Relaxed structures from a DFT study of SiH3(NMe2) adsorbed on α-cristobalite SiO2(101) with 4.9 single silanols per nm²

They can include metastable forms and reference structures, such as a clean host or a free molecule. Learned potentials proposed many of the starting structures, and made any amorphous part.

A slab (C2H25NO64Si33), relaxed in r2SCAN+rVV10 with the first 40 atoms held:
125
Lattice="12.8567 0 0 -2.0524 12.6918 0 0 0 29" pbc="T T F"
H 7.08 2.814 5
H 3.353 5.987 5
H -0.375 9.16 5
H 8.755 12.333 5
H 1.73 0.184 5.474
H 10.859 3.357 5.474
H 7.132 6.53 5.474
H 3.405 9.703 5.474
O 5.86 1.102 6.332
O 2.133 4.275 6.332
O 11.262 7.448 6.332
O 7.535 10.621 6.332
Si 6.589 2.542 6.355
Si 2.862 5.715 6.355
Si -0.866 8.888 6.355
Si 8.264 12.061 6.355
Si 2.254 0.294 6.843
O 9.267 0.518 6.773
Si 11.383 3.467 6.843
O 5.539 3.691 6.773
Si 7.656 6.64 6.843
O 1.812 6.864 6.773
Si 3.929 9.813 6.843
O 10.941 10.037 6.773
O 0 2.816 6.898
O 9.129 5.989 6.898
O 5.402 9.162 6.898
O 1.675 12.335 6.898
Si 5.232 0.017 7.345
O 2.383 1.84 7.29
Si 1.505 3.19 7.345
O 11.512 5.013 7.29
Si 10.634 6.363 7.345
O 7.785 8.186 7.29
Si 6.907 9.536 7.345
O 4.058 11.358 7.29
O 7.806 2.577 7.414
O 4.078 5.75 7.414
O 0.351 8.923 7.414
O 9.48 12.096 7.414
Si 1.646 8.065 7.847
Si 9.105 1.719 7.856
O 10.408 2.673 7.864
Si 5.376 4.894 7.855
O 6.682 5.844 7.864
O 2.953 9.014 7.866
Si 10.781 11.239 7.853
O -0.774 12.195 7.862
O 5.26 0.651 8.828
O 1.538 3.832 8.822
O 10.654 6.991 8.83
O 6.952 10.152 8.833
O 1.392 7.488 9.331
O 8.909 1.16 9.362
O 5.171 4.346 9.364
O 10.606 10.675 9.356
O 0.069 2.151 10.206
O 9.199 5.325 10.25
O 5.483 8.494 10.247
O 1.775 11.65 10.234
Si 4.603 0.381 10.271
Si 0.858 3.566 10.253
Si 9.99 6.743 10.275
Si 6.292 9.897 10.28
O 3.577 1.58 10.618
O -0.165 4.764 10.595
O 8.98 7.952 10.619
O 5.277 11.117 10.587
Si 9.375 1.354 10.904
Si 5.632 4.542 10.904
Si 1.911 7.665 10.851
Si 11.075 10.886 10.893
O 3.378 7.017 10.988
O 10.856 0.761 11.137
O 7.106 3.932 11.134
O -0.309 10.277 11.146
O 9.471 2.916 11.31
O 2.051 9.222 11.259
O -1.669 12.452 11.277
O 5.761 0.392 11.4
Si 12.403 1.135 11.363
O 2.011 3.566 11.388
Si 8.65 4.303 11.387
O 5.728 6.092 11.35
O 11.15 6.737 11.403
Si 4.886 7.479 11.363
O 7.437 9.901 11.419
Si 1.246 10.617 11.375
Si 5.033 12.216 11.749
O 8.339 0.544 11.847
Si 3.334 2.711 11.751
O 4.594 3.721 11.843
Si -0.383 5.879 11.751
O 0.882 6.884 11.828
Si 8.783 9.07 11.784
O 10.018 10.113 11.831
O -0.229 1.862 12.811
O 8.824 5.011 12.849
O 4.984 8.245 12.78
O 1.497 11.299 12.836
H 2.413 11.27 13.149
O 4.7 11.448 13.148
H 0.669 1.806 13.165
O 2.996 2 13.179
H -0.441 4.203 13.228
H 9.724 5.041 13.199
O -0.666 5.141 13.176
H 8.488 7.412 13.231
O 8.656 8.361 13.232
H 4.998 10.529 13.207
H 3.338 1.11 13.318
H 4.748 7.692 13.595
H 2.717 5.343 13.67
H 5.246 4.996 14.128
H 6.461 6.179 14.63
H 1.961 7.424 14.73
C 5.5 5.731 14.894
Si 2.806 6.216 14.86
N 4.467 6.771 14.956
H 5.729 8.234 15.783
H 5.615 5.212 15.853
C 4.763 7.765 15.992
H 3.998 8.542 15.993
H 2.404 5.453 16.074
H 4.809 7.316 16.992

A slab (C2H25NO64Si33), relaxed in r2SCAN+rVV10 with the first 40 atoms held:
125
Lattice="12.8567 0 0 -2.0524 12.6918 0 0 0 29" pbc="T T F"
H 7.08 2.814 5
H 3.353 5.987 5
H -0.375 9.16 5
H 8.755 12.333 5
H 1.73 0.184 5.474
H 10.859 3.357 5.474
H 7.132 6.53 5.474
H 3.405 9.703 5.474
O 5.86 1.102 6.332
O 2.133 4.275 6.332
O 11.262 7.448 6.332
O 7.535 10.621 6.332
Si 6.589 2.542 6.355
Si 2.862 5.715 6.355
Si -0.866 8.888 6.355
Si 8.264 12.061 6.355
Si 2.254 0.294 6.843
O 9.267 0.518 6.773
Si 11.383 3.467 6.843
O 5.539 3.691 6.773
Si 7.656 6.64 6.843
O 1.812 6.864 6.773
Si 3.929 9.813 6.843
O 10.941 10.037 6.773
O 0 2.816 6.898
O 9.129 5.989 6.898
O 5.402 9.162 6.898
O 1.675 12.335 6.898
Si 5.232 0.017 7.345
O 2.383 1.84 7.29
Si 1.505 3.19 7.345
O 11.512 5.013 7.29
Si 10.634 6.363 7.345
O 7.785 8.186 7.29
Si 6.907 9.536 7.345
O 4.058 11.358 7.29
O 7.806 2.577 7.414
O 4.078 5.75 7.414
O 0.351 8.923 7.414
O 9.48 12.096 7.414
Si 9.101 1.719 7.846
O 10.408 2.668 7.867
Si 5.38 4.893 7.853
O 6.681 5.85 7.862
Si 1.65 8.065 7.856
O 2.954 9.019 7.864
Si 10.778 11.24 7.856
O -0.772 12.19 7.864
O 5.246 0.645 8.831
O 1.548 3.806 8.833
O 10.659 6.997 8.828
O 6.945 10.18 8.821
O 8.848 1.139 9.33
O 5.211 4.33 9.357
O 1.456 7.499 9.358
O 10.569 10.696 9.364
O 0.104 2.128 10.249
O 9.242 5.295 10.24
O 5.481 8.493 10.2
Si 6.263 9.91 10.25
Si 4.589 0.399 10.282
Si 0.893 3.542 10.281
Si 10.008 6.723 10.274
O 1.752 11.671 10.263
O 3.581 1.608 10.632
O -0.13 4.755 10.593
O 8.976 7.916 10.627
O 5.232 11.103 10.588
Si 9.37 1.309 10.848
Si 5.683 4.542 10.893
Si 1.927 7.693 10.898
Si 11.039 10.881 10.904
O 10.837 0.662 10.99
O 7.154 3.929 11.149
O 3.41 7.1 11.126
O -0.345 10.264 11.115
O 9.508 2.864 11.265
O 5.798 6.108 11.277
O 2.022 9.254 11.301
O 5.76 0.397 11.399
Si 12.346 1.124 11.366
O 2.039 3.555 11.42
Si 8.71 4.263 11.38
O 11.171 6.738 11.398
Si 4.955 7.48 11.357
O 7.416 9.917 11.386
Si 1.196 10.639 11.389
O -1.721 12.428 11.36
Si -0.365 5.865 11.748
Si 5.019 12.216 11.746
O 8.349 0.516 11.826
Si 3.39 2.735 11.791
O 4.626 3.775 11.833
O 0.894 6.877 11.841
Si 8.736 9.056 11.751
O 10.001 10.058 11.84
O 12.432 1.904 12.777
O 8.963 4.939 12.845
O 5.173 8.211 12.803
O 1.344 11.326 12.858
H -0.385 4.2 13.227
H 9.882 4.922 13.151
O -0.705 5.11 13.151
H 6.07 8.156 13.16
O 8.384 8.36 13.183
H 4.934 10.532 13.213
H 2.24 11.418 13.205
O 4.739 11.476 13.169
H 2.898 1.179 13.303
O 3.293 2.054 13.253
H 8.753 7.486 13.35
H 11.905 1.522 13.555
H 7.813 12.31 13.716
H 9.463 11.706 13.939
H 8.865 1.986 14.185
C 8.633 12.223 14.43
N 11.122 0.865 14.863
H 0.223 0.263 15.338
Si 9.856 2.002 15.279
H 8.302 11.606 15.274
H 10.506 3.329 15.408
C 12.24 0.782 15.809
H -0.284 1.784 16.084
H 9.2 1.656 16.57
H 11.967 0.238 16.721

A slab (C2H25NO64Si33), relaxed in r2SCAN+rVV10 with the first 40 atoms held:
125
Lattice="12.8567 0 0 -2.0524 12.6918 0 0 0 29" pbc="T T F"
H 7.08 2.814 5
H 3.353 5.987 5
H -0.375 9.16 5
H 8.755 12.333 5
H 1.73 0.184 5.474
H 10.859 3.357 5.474
H 7.132 6.53 5.474
H 3.405 9.703 5.474
O 5.86 1.102 6.332
O 2.133 4.275 6.332
O 11.262 7.448 6.332
O 7.535 10.621 6.332
Si 6.589 2.542 6.355
Si 2.862 5.715 6.355
Si -0.866 8.888 6.355
Si 8.264 12.061 6.355
Si 2.254 0.294 6.843
O 9.267 0.518 6.773
Si 11.383 3.467 6.843
O 5.539 3.691 6.773
Si 7.656 6.64 6.843
O 1.812 6.864 6.773
Si 3.929 9.813 6.843
O 10.941 10.037 6.773
O 0 2.816 6.898
O 9.129 5.989 6.898
O 5.402 9.162 6.898
O 1.675 12.335 6.898
Si 5.232 0.017 7.345
O 2.383 1.84 7.29
Si 1.505 3.19 7.345
O 11.512 5.013 7.29
Si 10.634 6.363 7.345
O 7.785 8.186 7.29
Si 6.907 9.536 7.345
O 4.058 11.358 7.29
O 7.806 2.577 7.414
O 4.078 5.75 7.414
O 0.351 8.923 7.414
O 9.48 12.096 7.414
Si 1.646 8.065 7.845
Si 9.105 1.718 7.856
O 10.408 2.673 7.864
Si 5.376 4.894 7.855
O 6.682 5.844 7.864
O 2.953 9.014 7.867
Si 10.782 11.239 7.853
O -0.774 12.196 7.862
O 5.259 0.652 8.828
O 1.543 3.834 8.821
O 10.644 6.992 8.832
O 6.952 10.155 8.832
O 1.392 7.483 9.329
O 8.911 1.15 9.357
O 5.167 4.347 9.362
O 10.615 10.675 9.357
O 0.077 2.155 10.203
O 5.509 8.476 10.246
O 1.792 11.642 10.239
Si 4.609 0.378 10.273
Si 0.864 3.568 10.252
O 9.217 5.329 10.278
Si 9.998 6.75 10.288
Si 6.297 9.891 10.279
O 3.575 1.569 10.628
O -0.159 4.766 10.593
O 8.989 7.959 10.642
O 5.272 11.102 10.591
Si 1.922 7.655 10.844
Si 9.385 1.343 10.896
Si 5.643 4.531 10.9
Si 11.091 10.891 10.891
O 3.39 7.009 10.98
O 10.868 0.75 11.123
O 7.116 3.914 11.106
O -0.296 10.277 11.149
O 9.482 2.905 11.296
O 2.06 9.21 11.259
O -1.649 12.458 11.271
O 5.771 0.394 11.398
Si 12.411 1.134 11.357
O 2.02 3.572 11.386
Si 8.654 4.289 11.394
O 5.74 6.079 11.354
O 11.176 6.756 11.397
Si 4.899 7.467 11.36
O 7.442 9.905 11.417
Si 1.261 10.609 11.378
Si 5.039 12.211 11.746
O 8.353 0.528 11.841
Si 3.339 2.71 11.751
O 4.606 3.709 11.839
Si -0.373 5.878 11.752
O 0.908 6.869 11.835
Si 8.796 9.091 11.795
O 10.033 10.127 11.835
O -0.23 1.861 12.806
O 4.99 8.243 12.773
O 1.52 11.275 12.845
O 8.788 4.958 12.87
H 2.445 11.273 13.134
O 4.695 11.452 13.148
H 0.667 1.805 13.164
O 2.988 2.018 13.185
H -0.465 4.197 13.221
O -0.661 5.141 13.173
H 9.679 5.085 13.215
H 5.022 10.545 13.224
O 8.702 8.428 13.265
H 3.362 1.148 13.358
H 2.854 5.824 13.44
H 8.199 7.613 13.352
H 4.547 7.806 13.575
H 2.026 8.027 14.057
H 4.295 5.168 14.233
C 3.392 5.76 14.39
N 3.746 7.11 14.851
C 2.556 7.955 15.01
H 2.748 5.237 15.108
H 2.851 8.96 15.316
H 6.109 6.416 15.691
H 1.86 7.551 15.754
Si 4.925 7.182 16.141
H 5.251 8.61 16.352
H 4.41 6.597 17.409

A slab (C2H25NO64Si33), relaxed in r2SCAN+rVV10 with the first 40 atoms held:
125
Lattice="12.8567 0 0 -2.0524 12.6918 0 0 0 29" pbc="T T F"
H 7.08 2.814 5
H 3.353 5.987 5
H -0.375 9.16 5
H 8.755 12.333 5
H 1.73 0.184 5.474
H 10.859 3.357 5.474
H 7.132 6.53 5.474
H 3.405 9.703 5.474
O 5.86 1.102 6.332
O 2.133 4.275 6.332
O 11.262 7.448 6.332
O 7.535 10.621 6.332
Si 6.589 2.542 6.355
Si 2.862 5.715 6.355
Si -0.866 8.888 6.355
Si 8.264 12.061 6.355
Si 2.254 0.294 6.843
O 9.267 0.518 6.773
Si 11.383 3.467 6.843
O 5.539 3.691 6.773
Si 7.656 6.64 6.843
O 1.812 6.864 6.773
Si 3.929 9.813 6.843
O 10.941 10.037 6.773
O 0 2.816 6.898
O 9.129 5.989 6.898
O 5.402 9.162 6.898
O 1.675 12.335 6.898
Si 5.232 0.017 7.345
O 2.383 1.84 7.29
Si 1.505 3.19 7.345
O 11.512 5.013 7.29
Si 10.634 6.363 7.345
O 7.785 8.186 7.29
Si 6.907 9.536 7.345
O 4.058 11.358 7.29
O 7.806 2.577 7.414
O 4.078 5.75 7.414
O 0.351 8.923 7.414
O 9.48 12.096 7.414
Si 10.775 11.237 7.848
Si 9.108 1.72 7.852
O 10.408 2.677 7.862
Si 5.377 4.891 7.855
O 6.68 5.846 7.864
Si 1.65 8.067 7.854
O 2.955 9.018 7.864
O -0.774 12.187 7.866
O 5.277 0.636 8.832
O 1.534 3.826 8.827
O 10.671 7.006 8.822
O 6.913 10.164 8.832
O 10.523 10.662 9.335
O 8.938 1.155 9.355
O 5.182 4.323 9.357
O 1.448 7.515 9.361
O 0.114 2.123 10.232
O 9.19 5.334 10.2
O 1.759 11.666 10.244
Si 4.617 0.38 10.278
Si 0.878 3.551 10.269
Si 9.985 6.744 10.251
O 5.475 8.509 10.281
Si 6.263 9.927 10.288
O 3.598 1.597 10.588
O -0.157 4.742 10.615
O 8.968 7.947 10.589
O 5.257 11.138 10.641
Si 9.412 1.377 10.889
Si 5.653 4.52 10.896
Si 1.912 7.705 10.902
Si 11.047 10.833 10.854
O -0.34 10.188 10.987
O 10.881 0.762 11.147
O 7.133 3.922 11.127
O 3.383 7.09 11.132
O 9.529 2.945 11.263
O 5.753 6.083 11.289
O 2.009 9.256 11.345
O -1.672 12.389 11.267
O 5.761 0.389 11.418
Si 12.438 1.095 11.376
O 2.036 3.57 11.399
Si 8.677 4.311 11.355
O 11.137 6.736 11.388
Si 4.926 7.466 11.399
O 7.441 9.931 11.397
Si 1.17 10.645 11.358
Si 3.359 2.7 11.747
Si -0.397 5.877 11.744
O 8.351 0.618 11.832
O 4.617 3.714 11.843
O 0.862 6.888 11.831
Si 8.751 9.056 11.751
O 10.029 10.046 11.839
Si 5.064 12.27 11.794
O -0.165 1.78 12.836
O 8.895 5.034 12.804
O 1.289 11.4 12.782
O 5.083 8.131 12.877
H 0.755 1.763 13.139
O 3.019 1.938 13.147
H 3.341 1.028 13.223
H 9.793 4.977 13.161
O -0.734 5.176 13.176
H 8.66 7.371 13.217
H 5.984 8.261 13.199
O 8.448 8.312 13.166
H -0.38 4.292 13.328
O 4.975 11.609 13.265
H 4.508 10.774 13.355
H 1.139 10.817 13.598
H -0.229 8.454 13.721
H 2.272 7.887 14.074
H -1.169 9.895 14.133
C -0.445 9.17 14.515
N 0.788 9.862 14.912
Si 2.198 8.857 15.184
H 3.369 9.765 15.212
H -0.908 8.636 15.354
H -0.178 11.619 15.544
C 0.533 10.884 15.931
H 1.46 11.403 16.18
H 2.118 8.138 16.485
H 0.114 10.455 16.849

A slab (C2H25NO64Si33), relaxed in r2SCAN+rVV10 with the first 40 atoms held:
125
Lattice="12.8567 0 0 -2.0524 12.6918 0 0 0 29" pbc="T T F"
H 7.08 2.814 5
H 3.353 5.987 5
H -0.375 9.16 5
H 8.755 12.333 5
H 1.73 0.184 5.474
H 10.859 3.357 5.474
H 7.132 6.53 5.474
H 3.405 9.703 5.474
O 5.86 1.102 6.332
O 2.133 4.275 6.332
O 11.262 7.448 6.332
O 7.535 10.621 6.332
Si 6.589 2.542 6.355
Si 2.862 5.715 6.355
Si -0.866 8.888 6.355
Si 8.264 12.061 6.355
Si 2.254 0.294 6.843
O 9.267 0.518 6.773
Si 11.383 3.467 6.843
O 5.539 3.691 6.773
Si 7.656 6.64 6.843
O 1.812 6.864 6.773
Si 3.929 9.813 6.843
O 10.941 10.037 6.773
O 0 2.816 6.898
O 9.129 5.989 6.898
O 5.402 9.162 6.898
O 1.675 12.335 6.898
Si 5.232 0.017 7.345
O 2.383 1.84 7.29
Si 1.505 3.19 7.345
O 11.512 5.013 7.29
Si 10.634 6.363 7.345
O 7.785 8.186 7.29
Si 6.907 9.536 7.345
O 4.058 11.358 7.29
O 7.806 2.577 7.414
O 4.078 5.75 7.414
O 0.351 8.923 7.414
O 9.48 12.096 7.414
Si 9.105 1.719 7.852
O 10.408 2.674 7.864
Si 5.379 4.891 7.855
O 6.679 5.849 7.862
Si 1.65 8.065 7.853
O 2.952 9.02 7.863
Si 10.78 11.238 7.854
O -0.775 12.194 7.863
O 5.248 0.658 8.824
O 1.52 3.831 8.824
O 10.649 7.013 8.819
O 6.923 10.177 8.825
O 8.913 1.147 9.352
O 5.207 4.312 9.355
O 1.448 7.497 9.352
O 10.588 10.67 9.354
O 0.038 2.192 10.245
O 9.158 5.37 10.222
O 5.417 8.558 10.241
O 1.707 11.714 10.244
Si 4.56 0.431 10.26
Si 0.833 3.603 10.261
Si 9.956 6.782 10.252
Si 6.236 9.955 10.262
O 3.558 1.657 10.58
O -0.177 4.822 10.58
O 8.947 7.998 10.578
O 5.238 11.184 10.581
Si 9.368 1.379 10.889
Si 5.647 4.557 10.898
Si 1.905 7.719 10.891
Si 11.038 10.89 10.896
O 3.373 7.11 11.147
O 10.835 0.773 11.164
O 9.484 2.95 11.243
O 7.115 3.962 11.205
O 5.753 6.132 11.224
O -0.347 10.289 11.165
O 2.024 9.287 11.258
O -1.704 12.459 11.262
O 5.714 0.447 11.396
Si 12.384 1.15 11.387
O 1.988 3.623 11.395
Si 8.672 4.337 11.381
O 11.113 6.795 11.384
Si 4.918 7.502 11.374
O 7.387 9.962 11.399
Si 1.201 10.67 11.385
Si 3.318 2.768 11.737
Si -0.42 5.936 11.733
Si 8.713 9.101 11.746
Si 4.993 12.287 11.742
O 8.303 0.609 11.836
O 4.577 3.779 11.834
O 0.845 6.937 11.834
O 9.977 10.108 11.833
O -0.236 1.835 12.847
O 8.972 5.033 12.825
O 5.148 8.179 12.838
O 1.445 11.356 12.844
O 2.975 2.028 13.148
H 9.894 4.993 13.123
O -0.783 5.199 13.141
H 0.668 1.788 13.186
H 6.018 8.036 13.233
O 8.383 8.361 13.155
H 2.349 11.301 13.184
O 4.654 11.552 13.155
H 3.349 1.151 13.295
H -0.385 4.339 13.316
H 8.743 7.48 13.305
H 5.049 10.688 13.317
H 6.253 2.071 13.509
H 6.425 5.611 13.908
H 8.803 2.449 13.969
C 6.147 2.296 14.581
H 5.143 2.696 14.736
C 8.495 2.72 14.989
N 7.146 3.239 15.041
H 6.227 1.351 15.132
Si 6.754 4.898 15.181
H 9.202 3.457 15.371
H 8.577 1.817 15.606
H 7.909 5.592 15.802
H 5.54 5.031 16.031
